Relaxed surfaces of Ce2Ni4Al3 (Cmce)

Miller indices refer to the conventional cell with roughly a = 5.7 Å, b = 15.6 Å, c = 6.6 Å. A slab's termination, or an adsorbate's site, needn't be the most stable one. Unless it was free, the lattice is the bulk crystal's, which may come from another functional.

A (021) slab with AlCe4Ni2 beyond the crystal's formula (13 Al, 12 Ce and 18 Ni atoms), relaxed in r2SCAN:
43
Lattice="5.7078 0 0 -2.8539 10.1047 0 0 0 27.6961" pbc="T T F"
Ce 2.854 6.03 7.9
Ce 2.854 1.464 8.393
Ni 0 5.926 8.572
Al 2.854 9.959 8.931
Ce 0 8.272 9.23
Ce 0 3.239 9.626
Ni 2.854 3.86 9.748
Ni 2.854 7.945 10.406
Al -1.469 5.891 10.54
Al 1.469 5.891 10.54
Ni -1.235 9.957 10.757
Ni 1.235 9.957 10.757
Al 2.854 1.917 11.348
Ni 1.337 3.773 11.826
Ni 4.371 3.773 11.826
Al -1.42 8.058 12.436
Al 1.42 8.058 12.436
Ni 0 5.983 12.455
Ce 0 0.867 12.606
Ni 0 10.05 13.07
Ce 2.854 5.418 13.313
Al 0 3.925 13.848
Ce 2.854 2.432 14.383
Ni 2.854 7.904 14.626
Ce 0 6.982 15.09
Ni 0 1.867 15.241
Al -1.434 9.896 15.26
Al 1.434 9.896 15.26
Ni 1.337 4.076 15.87
Ni 4.371 4.076 15.87
Al 2.854 5.933 16.349
Ni -1.619 7.997 16.94
Ni 1.619 7.997 16.94
Al 1.469 1.958 17.156
Al 4.239 1.958 17.156
Ni 0 10.009 17.29
Ni 2.854 3.989 17.948
Ce 0 4.611 18.07
Ce 2.854 9.682 18.466
Al 0 7.996 18.765
Ni 0 1.924 19.124
Ce 2.854 6.386 19.303
Ce 2.854 1.82 19.796

A (021) slab with Ce8 beyond the crystal's formula (24 Al, 24 Ce and 32 Ni atoms), relaxed in r2SCAN:
80
Lattice="10.5 0 0 3.1028 10.9859 0 0 0 27.6961" pbc="T T F"
Ce 8.181 6.257 7.997
Ce 3.502 7.799 8.369
Ce 2.21 2.375 8.679
Al 11.629 5.536 8.71
Al 10.343 0.018 9.209
Ce 6.747 2.448 9.265
Ce 11.127 8.691 9.325
Ce 9.374 3.244 9.529
Ni 5.997 7.151 9.649
Ce 4.15 4.933 9.705
Ce 5.999 10.011 9.676
Ni 4.413 1.69 9.959
Ni 9.829 6.046 10.333
Al 9.086 10.693 10.35
Al 8.304 7.959 10.44
Ni 8.373 0.594 10.471
Al 7.397 5.243 10.542
Ni 10.947 1.784 10.84
Ni 1.191 4.196 10.803
Ni 12.335 6.735 10.77
Ni 12.866 9.261 10.854
Al 4.102 7.705 11.296
Ni 4.983 3.607 11.556
Ni 3.883 0.015 11.722
Al 2.785 2.303 11.683
Ni 6.332 8.49 11.852
Ni 5.598 5.958 11.967
Al 10.478 7.401 12.328
Ni 7.344 3.833 12.413
Ni 8.815 9.313 12.368
Al 11.166 10.203 12.416
Al 8.94 1.938 12.483
Al 9.774 4.639 12.453
Ce 3.912 10.803 12.583
Ce 2.445 5.267 12.81
Ce 5.896 1.456 12.877
Ni 11.27 2.792 13.131
Ni 12.696 8.249 13.13
Ce 7.64 6.686 13.355
Al 6.83 9.876 13.817
Al 5.378 4.469 13.879
Ce 4.568 7.659 14.341
Ni 8.335 0.567 14.565
Ni 10.012 6.097 14.566
Ce 3.209 1.903 14.819
Ce 9.763 9.079 14.886
Ce 8.296 3.542 15.113
Al 10.666 1.422 15.213
Al 12.934 9.706 15.244
Al 11.542 4.142 15.28
Ni 3.393 5.032 15.328
Ni 4.865 10.512 15.283
Al 12.231 6.944 15.368
Ni 6.61 8.387 15.729
Ni 5.876 5.855 15.844
Al 6.321 1.056 16.014
Ni 5.222 3.344 15.974
Ni 7.225 10.738 16.14
Al 8.106 6.64 16.4
Ni 9.842 5.084 16.842
Ni 8.659 1.575 16.856
Ni 10.373 7.61 16.926
Ni 11.018 10.149 16.893
Ni 11.233 2.766 17.225
Al 4.811 9.103 17.154
Al 3.123 3.653 17.347
Al 3.904 6.387 17.256
Ni 2.379 8.3 17.363
Ni 4.693 1.67 17.737
Ce 6.21 4.334 18.02
Ni 6.211 7.194 18.047
Ce 8.058 9.412 17.991
Ce 10.231 0.115 18.167
Ce 2.358 0.912 18.431
Ce 11.581 5.655 18.371
Al 9.263 3.342 18.487
Ce 6.895 0.984 19.017
Al 11.079 8.81 18.986
Ce 8.706 6.547 19.327
Ce 4.027 8.088 19.7

A (021) slab with Al2Ce6 beyond the crystal's formula (32 Al, 26 Ce and 40 Ni atoms), relaxed in r2SCAN:
98
Lattice="10.5 0 0 3.1028 10.9859 0 0 0 28.6495" pbc="T T F"
Ce 4.411 6.103 7.673
Al 2.427 0.734 7.926
Al 3.205 3.363 7.85
Ni 0.864 2.632 8.092
Ce 6.128 4.077 8.188
Al 4.988 9.169 8.172
Ce 7.993 9.871 8.325
Ni 2.611 8.259 8.375
Ce 9.924 0.106 8.652
Ce 11.549 5.635 8.681
Ni 4.482 1.561 8.949
Ni 6.35 7.235 8.853
Al 9.226 3.265 9.186
Al 10.947 8.756 9.622
Ce 8.521 6.49 9.736
Ce 6.981 0.976 9.882
Ni 3.382 4.848 10.06
Ni 5.072 10.624 10.196
Ce 1.659 2.487 10.377
Ce 3.44 7.958 10.646
Al 5.703 5.706 10.738
Ni 7.334 3.818 10.768
Al 6.584 8.677 10.846
Al 4.936 3.056 10.905
Ni 8.996 9.349 10.943
Al 4.217 0.29 11.012
Ni 9.745 4.537 11.229
Ni 9.015 1.978 11.307
Ni 10.307 6.991 11.303
Ni 11.376 10.498 11.376
Al 0.057 0.134 11.734
Al 1.524 5.356 11.743
Ni 3.792 5.938 12.313
Ni 2.975 3.455 12.424
Ni 4.787 9.441 12.387
Ni 2.282 0.999 12.456
Al 7.852 5.207 12.712
Ni 6.186 7.125 12.684
Al 8.577 7.888 12.829
Ni 4.751 1.661 12.944
Al 7.135 2.459 12.854
Al 9.455 10.724 12.947
Ce 11.663 8.483 13.095
Ce 10.337 3.08 13.302
Ni 8.638 0.621 13.623
Ni 10.068 5.947 13.647
Ce 5.049 4.489 13.821
Ce 6.637 10.01 13.866
Al 4.218 7.689 14.056
Al 2.85 2.177 14.594
Ce 2.018 5.377 14.828
Ce 3.533 10.842 14.784
Ni 7.499 3.919 15.002
Ni 8.93 9.245 15.026
Ce 7.23 6.786 15.347
Ce 5.905 1.383 15.555
Ni 2.317 8.205 15.705
Al 11.215 10.128 15.702
Al 8.991 1.978 15.821
Al 10.433 7.407 15.795
Al 9.715 4.659 15.937
Ni 0.882 2.741 15.966
Ni 4.092 6.411 16.225
Ni 4.786 8.867 16.193
Ni 2.281 0.425 16.263
Ni 3.276 3.928 16.336
Al 5.543 4.51 16.906
Al 7.011 9.732 16.916
Ni 7.26 2.875 17.346
Ni 8.553 7.888 17.342
Ni 9.294 10.354 17.273
Ni 7.822 5.329 17.421
Al 2.851 9.576 17.637
Ni 8.571 0.517 17.707
Al 2.131 6.81 17.745
Al 0.484 1.189 17.804
Al 1.365 4.16 17.911
Ni 10.234 6.048 17.881
Ce 3.628 1.908 18.003
Ce 5.408 7.379 18.273
Ni 5.099 10.228 18.454
Ni 3.685 5.018 18.59
Ce 10.587 8.891 18.767
Ce 9.046 3.376 18.914
Al 6.62 1.11 19.028
Al 8.341 6.601 19.464
Ni 2.585 8.305 19.7
Ni 11.217 2.631 19.797
Ce 6.019 4.231 19.968
Ce 7.643 9.76 19.997
Ni 4.456 1.607 20.274
Ce 12.677 10.981 20.325
Al 2.079 0.697 20.478
Ce 11.44 5.789 20.462
Ni 6.204 7.234 20.557
Al 4.64 9.132 20.723
Al 3.862 6.503 20.799
Ce 2.657 3.763 20.976

A (021) slab with AlCe4 beyond the crystal's formula (13 Al, 12 Ce and 16 Ni atoms), relaxed in r2SCAN:
41
Lattice="5.7078 0 0 -2.8539 10.1047 0 0 0 27.6961" pbc="T T F"
Ce 2.854 6.01 8.014
Ce 2.854 1.432 8.394
Al 2.854 9.85 8.847
Ce 0 8.307 9.413
Ce 0 2.964 9.718
Ni 2.854 3.88 9.736
Ni 2.854 7.84 10.317
Al -1.413 5.819 10.519
Al 1.413 5.819 10.519
Ni -1.295 9.965 10.76
Ni 1.295 9.965 10.76
Al 2.854 1.896 11.356
Ni 1.304 3.734 11.806
Ni 4.403 3.734 11.806
Ni 0 5.985 12.437
Al -1.438 8.038 12.414
Al 1.438 8.038 12.414
Ce 0 0.857 12.683
Ni 0 10.026 13.074
Ce 2.854 5.395 13.304
Al 0 3.925 13.848
Ce 2.854 2.455 14.392
Ni 2.854 7.928 14.622
Ce 0 6.992 15.013
Ni 0 1.865 15.259
Al -1.416 9.916 15.282
Al 1.416 9.916 15.282
Ni 1.304 4.116 15.89
Ni 4.403 4.116 15.89
Al 2.854 5.953 16.34
Ni -1.559 7.989 16.936
Ni 1.559 7.989 16.936
Al 1.413 2.03 17.177
Al 4.295 2.03 17.177
Ni 2.854 0.009 17.379
Ni 2.854 3.97 17.96
Ce 0 4.885 17.978
Ce 2.854 9.647 18.283
Al 0 8.104 18.849
Ce 2.854 6.418 19.302
Ce 2.854 1.839 19.682

A (021) slab with Al2Ce6Ni8 beyond the crystal's formula (32 Al, 26 Ce and 48 Ni atoms), relaxed in r2SCAN:
106
Lattice="10.5 0 0 3.1028 10.9859 0 0 0 29.1408" pbc="T T F"
Ce 9.721 3.32 7.946
Ce 4.216 4.826 7.946
Ce 5.38 10.419 7.902
Ni 5.926 7.181 8.08
Ce 8.044 8.112 8.056
Ce 11.442 8.574 8.114
Al 6.784 2.573 8.469
Al 7.358 5.206 8.457
Al 9.345 10.838 8.476
Ni 4.661 1.588 8.582
Ni 8.439 0.802 8.85
Ni 9.705 6 8.85
Ni 10.833 1.501 9.123
Ni 11.551 4.068 9.121
Ni 12.167 6.445 9.135
Ni 13.207 10.078 9.095
Al 3.818 7.809 9.368
Al 2.677 2.215 9.684
Ni 6.947 10.712 9.772
Ni 4.889 3.563 9.918
Ni 5.507 5.97 10.142
Ni 6.05 8.468 10.161
Ni 8.91 9.309 10.497
Ni 7.365 3.886 10.577
Al 10.518 7.341 10.794
Al 11.301 10.25 10.771
Al 9.016 1.941 10.86
Al 9.851 4.625 10.889
Ce 2.585 5.201 11.024
Ce 4.131 10.732 11.001
Ni 12.714 8.287 11.189
Ce 5.875 1.324 11.289
Ni 0.834 2.738 11.34
Ce 7.586 6.689 11.426
Al 6.868 9.811 12.049
Al 5.362 4.483 12.121
Ce 4.55 7.586 12.753
Ni 8.337 0.632 12.904
Ni 9.882 6.1 12.869
Ce 3.137 2.121 12.985
Ce 9.672 9.154 13.09
Ce 8.135 3.618 13.223
Al 12.102 6.973 13.344
Al 12.888 9.681 13.308
Al 10.631 1.471 13.377
Al 11.397 4.212 13.406
Ni 3.317 5.051 13.737
Ni 4.828 10.451 13.682
Ni 4.181 0.056 14.103
Ni 5.841 5.808 14.109
Ni 6.541 8.456 14.071
Ni 5.14 3.271 14.196
Al 6.535 1.12 14.57
Al 8.086 6.613 14.57
Ni 11.033 9.954 14.945
Ni 8.889 2.183 15.038
Ni 10.332 7.417 15.032
Ni 9.632 4.77 15.069
Ni 2.356 8.175 15.404
Ni 0.845 2.775 15.459
Al 4.776 9.014 15.735
Al 2.44 0.769 15.764
Al 3.285 3.545 15.833
Al 4.071 6.252 15.796
Ce 8.038 9.607 15.918
Ce 6.501 4.071 16.051
Ce 9.933 0.119 16.156
Ni 4.734 1.607 16.237
Ni 6.291 7.126 16.272
Ce 11.623 5.64 16.388
Al 10.811 8.743 17.019
Al 9.305 3.414 17.092
Ce 8.587 6.537 17.715
Ni 4.839 10.487 17.801
Ce 7.195 0.916 17.851
Ni 3.459 4.938 17.951
Ce 1.542 2.493 18.14
Ce 3.088 8.025 18.116
Al 4.054 0.298 18.281
Al 5.655 5.885 18.347
Al 6.322 8.6 18.251
Al 4.872 2.976 18.37
Ni 7.263 3.917 18.643
Ni 8.808 9.34 18.564
Ni 10.123 4.757 18.98
Ni 10.666 7.256 18.999
Ni 11.284 9.662 19.223
Ni 9.226 2.514 19.369
Al 10.394 0.025 19.457
Al 1.855 5.416 19.773
Ni 2.238 0.739 20.018
Ni 2.966 3.148 20.045
Ni 4.006 6.781 20.006
Ni 4.622 9.157 20.019
Ni 4.631 1.438 20.291
Ni 6.468 7.225 20.291
Ni 8.41 0.652 20.559
Al 6.828 2.387 20.665
Al 8.815 8.02 20.683
Al 9.389 10.652 20.672
Ce 4.731 4.652 21.027
Ce 8.129 5.114 21.085
Ni 10.247 6.045 21.061
Ce 10.793 2.807 21.239
Ce 11.957 8.399 21.195
Ce 6.452 9.905 21.195

A (021) slab with Ce8Ni8 beyond the crystal's formula (30 Al, 28 Ce and 48 Ni atoms), relaxed in r2SCAN:
106
Lattice="10.5 0 0 3.1028 10.9859 0 0 0 29.1408" pbc="T T F"
Ce 9.233 10.835 7.797
Ce 9.804 3.254 7.889
Ce 5.507 10.291 7.946
Ce 4.368 4.795 8.002
Ce 8.267 8.119 7.988
Ce 11.595 8.494 8.059
Ni 6.092 7.207 8.199
Ni 4.735 1.554 8.47
Al 7.538 5.245 8.545
Al 6.892 2.67 8.569
Ni 8.424 0.737 8.737
Ni 9.868 6.014 8.804
Ni 10.833 1.509 9.135
Ni 12.3 6.381 9.091
Ni 13.289 10.087 9.075
Ni 11.571 4.047 9.155
Al 3.909 7.785 9.413
Al 2.688 2.185 9.494
Ni 6.925 10.793 9.929
Ni 4.92 3.456 9.994
Ni 5.589 5.891 10.157
Ni 6.197 8.513 10.224
Ni 7.391 3.921 10.644
Ni 8.877 9.326 10.555
Al 10.596 7.349 10.748
Al 11.297 10.201 10.667
Al 8.958 1.929 10.792
Al 9.824 4.644 10.85
Ce 2.625 5.195 11.047
Ce 4.104 10.698 11.042
Ce 5.911 1.232 11.311
Ni 0.789 2.718 11.35
Ni 12.783 8.299 11.278
Ce 7.658 6.775 11.465
Al 5.474 4.422 12.165
Al 6.916 9.86 12.249
Ce 4.606 7.574 12.633
Ce 3.057 2.112 12.665
Ni 8.4 0.568 12.822
Ni 9.964 6.121 12.84
Ce 9.851 9.134 13.12
Ce 8.316 3.56 13.34
Al 10.699 1.39 13.493
Al 11.482 4.205 13.471
Al 12.226 6.934 13.455
Al 13.027 9.674 13.489
Ni 3.394 4.996 13.647
Ni 4.953 10.448 13.682
Ni 4.256 0.552 14.046
Ni 5.048 3.04 14.103
Ni 5.836 5.744 14.147
Ni 6.439 8.276 14.074
Al 6.535 1.12 14.57
Al 8.086 6.613 14.57
Ni 10.337 7.482 14.994
Ni 11.125 10.186 15.038
Ni 8.815 1.688 15.094
Ni 9.734 4.95 15.066
Ni 11.22 2.777 15.459
Ni 12.779 8.23 15.494
Al 2.371 0.849 15.647
Al 3.146 3.551 15.652
Al 3.947 6.291 15.686
Al 4.691 9.021 15.67
Ce 7.857 9.665 15.801
Ce 6.322 4.092 16.02
Ni 4.67 1.671 16.318
Ni 6.208 7.105 16.3
Ce 10.013 0.127 16.476
Ce 11.567 5.652 16.508
Al 9.257 3.365 16.891
Al 10.699 8.803 16.976
Ce 8.515 6.451 17.676
Ce 7.159 1.008 17.83
Ni 4.884 10.508 17.791
Ni 3.39 4.927 17.862
Ce 1.569 2.528 18.098
Ce 3.048 8.03 18.093
Al 4.112 0.311 18.349
Al 6.349 8.581 18.29
Al 5.577 5.876 18.393
Al 4.876 3.024 18.474
Ni 8.782 9.304 18.497
Ni 7.296 3.899 18.586
Ni 9.976 4.713 18.917
Ni 10.584 7.335 18.984
Ni 11.253 9.77 19.146
Ni 9.248 2.432 19.212
Al 10.382 0.054 19.647
Al 1.764 5.441 19.728
Ni 2.237 0.731 20.006
Ni 3.873 6.845 20.05
Ni 4.602 9.178 19.986
Ni 2.884 3.139 20.065
Ni 6.305 7.212 20.337
Ni 4.646 1.503 20.404
Al 8.635 7.981 20.596
Al 9.281 10.555 20.571
Ni 8.335 0.686 20.671
Ni 10.081 6.018 20.942
Ce 4.577 4.732 21.082
Ce 11.805 8.43 21.139
Ce 10.666 2.934 21.195
Ce 7.906 5.106 21.153
Ce 6.94 2.39 21.344
Ce 6.369 9.972 21.252

A (021) slab with Al2Ce2 beyond the crystal's formula (17 Al, 12 Ce and 20 Ni atoms), relaxed in r2SCAN:
49
Lattice="5.7078 0 0 -2.8539 10.1047 0 0 0 28.6495" pbc="T T F"
Al 1.374 2.317 8.159
Al 4.334 2.317 8.159
Ce 0 5.064 8.183
Ni 2.854 0.319 8.282
Ce 2.854 9.601 8.679
Ni 2.854 4.137 8.803
Al 0 8.11 9.356
Ce 2.854 6.471 9.805
Ni 0 1.906 10.233
Ce 2.854 0.961 10.555
Al 1.375 3.937 10.776
Al 4.333 3.937 10.776
Ni 0 6.067 10.827
Ni -1.573 8.097 11.283
Ni 1.573 8.097 11.283
Al 2.854 10.094 11.828
Ni 1.359 1.977 12.388
Ni 4.349 1.977 12.388
Ni 2.854 4.078 12.757
Al -1.445 6.164 12.827
Al 1.445 6.164 12.827
Ce 0 9.026 13.241
Ni 2.854 8.12 13.613
Ce 0 3.627 13.751
Al 2.854 2.06 14.325
Ce 0 0.493 14.899
Ni 0 6.104 15.037
Ce 2.854 5.199 15.408
Al -1.409 8.061 15.822
Al 1.409 8.061 15.822
Ni 2.854 0.042 15.893
Ni 1.359 2.143 16.261
Ni 4.349 2.143 16.261
Al 0 4.131 16.822
Ni -1.281 6.128 17.366
Ni 1.281 6.128 17.366
Ni 2.854 8.157 17.822
Al 1.375 0.183 17.874
Al 4.333 0.183 17.874
Ce 2.854 3.159 18.095
Ni 0 2.214 18.417
Ce 0 7.754 18.844
Al 2.854 6.115 19.294
Ni 0 10.087 19.847
Ce 0 4.624 19.97
Ni 2.854 3.801 20.367
Al 1.374 1.803 20.491
Al 4.334 1.803 20.491
Ce 2.854 9.16 20.466

A (021) slab (36 Al, 24 Ce and 48 Ni atoms), relaxed in r2SCAN:
108
Lattice="10.5 0 0 3.1028 10.9859 0 0 0 30.4767" pbc="T T F"
Al 9.279 3.316 8.214
Ce 7.175 0.687 8.372
Ce 8.863 6.654 8.359
Ce 1.807 2.301 8.545
Ce 3.397 8.014 8.63
Ni 5.075 10.382 8.855
Al 4.202 0.237 9.218
Al 5.108 2.954 9.228
Al 5.935 5.788 9.242
Al 6.563 8.553 9.232
Ni 3.762 4.897 9.298
Ni 7.377 3.834 9.45
Ni 8.873 9.354 9.451
Ni 10.636 7.551 9.736
Ni 8.767 1.571 9.803
Ni 9.823 5.089 9.765
Ni 11.286 9.971 9.767
Al 13.56 10.918 10.094
Al 1.666 5.537 10.179
Ni 2.816 3.17 10.584
Ni 3.908 6.798 10.701
Ni 2.189 0.782 10.808
Ni 4.597 9.14 10.871
Ni 4.705 1.554 11.27
Al 7.891 5.202 11.343
Ni 6.32 7.19 11.309
Al 7.075 2.43 11.384
Al 8.773 7.897 11.396
Al 9.523 10.66 11.42
Ce 10.362 3.019 11.495
Ce 12.024 8.449 11.699
Ni 8.646 0.498 12.04
Ce 4.879 4.541 12.013
Ni 10.266 6.023 12.008
Ce 6.597 10.007 12.189
Al 2.748 2.151 12.805
Al 4.347 7.718 12.96
Ce 3.577 10.892 13.306
Ce 2.021 5.32 13.367
Ni 7.361 3.871 13.459
Ni 8.945 9.317 13.477
Ce 7.247 6.824 13.844
Ce 5.748 1.355 13.954
Al 8.902 1.983 14.099
Al 9.649 4.673 14.099
Al 10.459 7.428 14.174
Al 11.243 10.135 14.171
Ni 0.79 2.765 14.319
Ni 2.376 8.201 14.366
Ni 3.884 6.063 14.746
Ni 2.483 0.79 14.795
Ni 3.237 3.519 14.776
Ni 4.798 9.315 14.758
Al 5.516 4.373 15.238
Al 7.068 9.866 15.238
Ni 7.148 2.683 15.731
Ni 7.795 5.227 15.701
Ni 8.549 7.956 15.681
Ni 9.337 10.417 15.718
Ni 8.657 0.545 16.11
Ni 10.242 5.982 16.158
Al 0.574 1.318 16.303
Al 2.892 9.597 16.306
Al 1.384 4.073 16.378
Al 2.13 6.764 16.378
Ce 5.285 7.391 16.523
Ce 3.786 1.923 16.633
Ni 3.671 4.876 17.018
Ni 5.19 10.415 17
Ce 9.012 3.426 17.11
Ce 10.559 8.84 17.17
Al 6.686 1.028 17.516
Al 8.285 6.595 17.672
Ce 7.538 9.725 18.287
Ni 2.386 8.248 18.437
Ni 11.266 2.723 18.469
Ce 6.153 4.205 18.464
Ce 9.509 0.297 18.778
Ce 11.171 5.727 18.982
Al 2.259 0.849 19.081
Al 3.141 3.544 19.134
Al 3.957 6.316 19.093
Al 4.613 9.072 19.056
Ni 4.712 1.556 19.168
Ni 6.328 7.193 19.207
Ni 9.539 10.592 19.606
Ni 8.843 7.964 19.668
Ni 7.124 1.948 19.776
Ni 8.217 5.576 19.893
Al 9.367 3.209 20.298
Al 11.075 8.814 20.383
Ni 0.396 1.195 20.74
Ni 1.209 3.657 20.711
Ni 2.266 7.175 20.674
Ni 2.849 9.761 20.71
Ni 3.656 4.912 21.027
Ni 5.262 10.378 21.026
Al 4.469 0.193 21.245
Al 5.097 2.958 21.234
Ni 7.271 3.849 21.178
Al 5.924 5.793 21.249
Al 6.831 8.509 21.259
Ni 9.06 9.35 21.622
Ce 7.635 0.732 21.847
Ce 9.225 6.445 21.932
Ce 2.169 2.092 22.117
Ce 3.857 8.059 22.105
Al 1.753 5.43 22.263

A (021) slab with Al2Ce2Ni4 beyond the crystal's formula (17 Al, 12 Ce and 24 Ni atoms), relaxed in r2SCAN:
53
Lattice="5.7078 0 0 -2.8539 10.1047 0 0 0 29.1408" pbc="T T F"
Ce 0 2.929 7.984
Ce 0 8.69 8.063
Ni 2.854 3.966 8.372
Al -1.432 5.879 8.522
Al 1.432 5.879 8.522
Ni 2.854 7.84 8.87
Ni -1.658 9.999 9.121
Ni 1.658 9.999 9.121
Al 2.854 1.791 9.431
Ni 1.235 3.776 10.089
Ni 4.473 3.776 10.089
Ni 0 6.029 10.6
Al -1.438 8.166 10.84
Al 1.438 8.166 10.84
Ce 0 1.111 11.018
Ni 2.854 0.016 11.217
Ce 2.854 5.445 11.409
Al 0 4.002 12.231
Ce 2.854 2.365 12.645
Ni 2.854 7.912 12.85
Ce 0 6.989 13.275
Al -1.44 9.89 13.439
Al 1.44 9.89 13.439
Ni 0 1.908 13.688
Ni 1.571 3.985 14.087
Ni 4.137 3.985 14.087
Al 2.854 5.985 14.57
Ni -1.571 7.985 15.054
Ni 1.571 7.985 15.054
Ni 0 10.061 15.453
Al 1.44 2.079 15.701
Al 4.268 2.079 15.701
Ce 0 4.98 15.866
Ni 2.854 4.057 16.291
Ce 2.854 9.604 16.496
Al 0 7.968 16.91
Ce 2.854 6.525 17.731
Ni 0 1.848 17.923
Ce 2.854 0.754 18.123
Al 1.438 3.803 18.301
Al 4.269 3.803 18.301
Ni 0 5.941 18.54
Ni -1.235 8.194 19.052
Ni 1.235 8.194 19.052
Al 0 0.074 19.709
Ni 1.658 1.97 20.02
Ni 4.05 1.97 20.02
Ni 2.854 4.129 20.271
Al -1.432 6.09 20.619
Al 1.432 6.09 20.619
Ni 2.854 8.003 20.769
Ce 0 3.279 21.078
Ce 0 9.041 21.157

A (021) slab (24 Al, 16 Ce and 32 Ni atoms), relaxed in RPBE:
72
Lattice="5.7203 0 0 0 20.6538 0 0 0 25.7696" pbc="T T F"
Al 2.86 18.528 8.059
Ce 0 17.031 8.26
Ce 2.86 1.113 8.392
Ni 0 2.11 8.746
Ce 0 11.534 8.71
Ce 2.86 6.859 8.837
Ni 2.86 12.43 9.034
Al 1.419 4.022 9.115
Al 4.301 4.022 9.115
Al 1.468 14.413 9.411
Al 4.253 14.413 9.411
Ni 2.86 16.482 9.422
Ni 0 6.019 9.662
Ni 1.21 8.3 9.883
Ni 4.511 8.3 9.883
Ni 1.245 18.56 9.892
Ni 4.475 18.56 9.892
Al 0 0.025 10.011
Al 2.86 10.248 10.212
Ni 1.565 1.886 10.639
Ni 4.155 1.886 10.639
Ni 1.365 12.259 10.965
Ni 4.356 12.259 10.965
Ni 2.86 4.335 11.204
Al 1.42 16.603 11.418
Al 4.3 16.603 11.418
Ni 0 14.496 11.453
Al 1.411 6.507 11.679
Al 4.309 6.507 11.679
Ce 2.86 19.677 11.652
Ce 0 9.667 11.779
Ni 2.86 8.477 12.006
Ce 0 3.726 12.132
Ni 0 18.639 12.21
Ce 2.86 14.03 12.5
Al 2.86 2.134 12.718
Al 0 12.518 13.052
Ce 0 0.621 13.27
Ce 2.86 10.925 13.637
Ni 2.86 16.666 13.559
Ni 0 6.174 13.764
Ce 2.86 4.984 13.99
Al 1.449 8.144 14.091
Al 4.271 8.144 14.091
Ce 0 15.628 14.118
Ni 2.86 0.155 14.317
Al 1.44 18.702 14.352
Al 4.281 18.702 14.352
Ni 0 10.316 14.565
Ni 1.496 2.393 14.805
Ni 4.225 2.393 14.805
Ni 1.295 12.765 15.13
Ni 4.426 12.765 15.13
Al 0 4.403 15.557
Al 2.86 14.626 15.759
Ni 1.651 6.351 15.887
Ni 4.07 6.351 15.887
Ni 1.615 16.745 15.878
Ni 4.106 16.745 15.878
Ni 2.86 8.633 16.107
Ni 0 18.823 16.348
Al 1.392 0.238 16.359
Al 4.328 0.238 16.359
Ni 0 2.221 16.736
Al 1.441 10.629 16.654
Al 4.279 10.629 16.654
Ce 0 7.792 16.932
Ni 2.86 12.541 17.023
Ce 2.86 3.117 17.06
Ce 0 13.538 17.377
Ce 2.86 18.274 17.509
Al 0 16.777 17.711
